Relaxed crystal structures

Sr3FeO6 (P21/c), relaxed in r2SCAN:
{"group": "P2_1/c", "cell": {"a": 5.741, "b": 5.956, "c": 9.972, "beta": 124.98}, "sites": [["Sr", "2a", 0, 0, 0], ["Sr", "4e", 0.2618, 0.0496, 0.7459], ["Fe", "2d", 0.5, 0, 0.5], ["O", "4e", 0.1974, 0.0353, 0.2861], ["O", "4e", 0.2806, 0.6788, 0.0392], ["O", "4e", 0.3827, 0.2519, 0.5543]]}
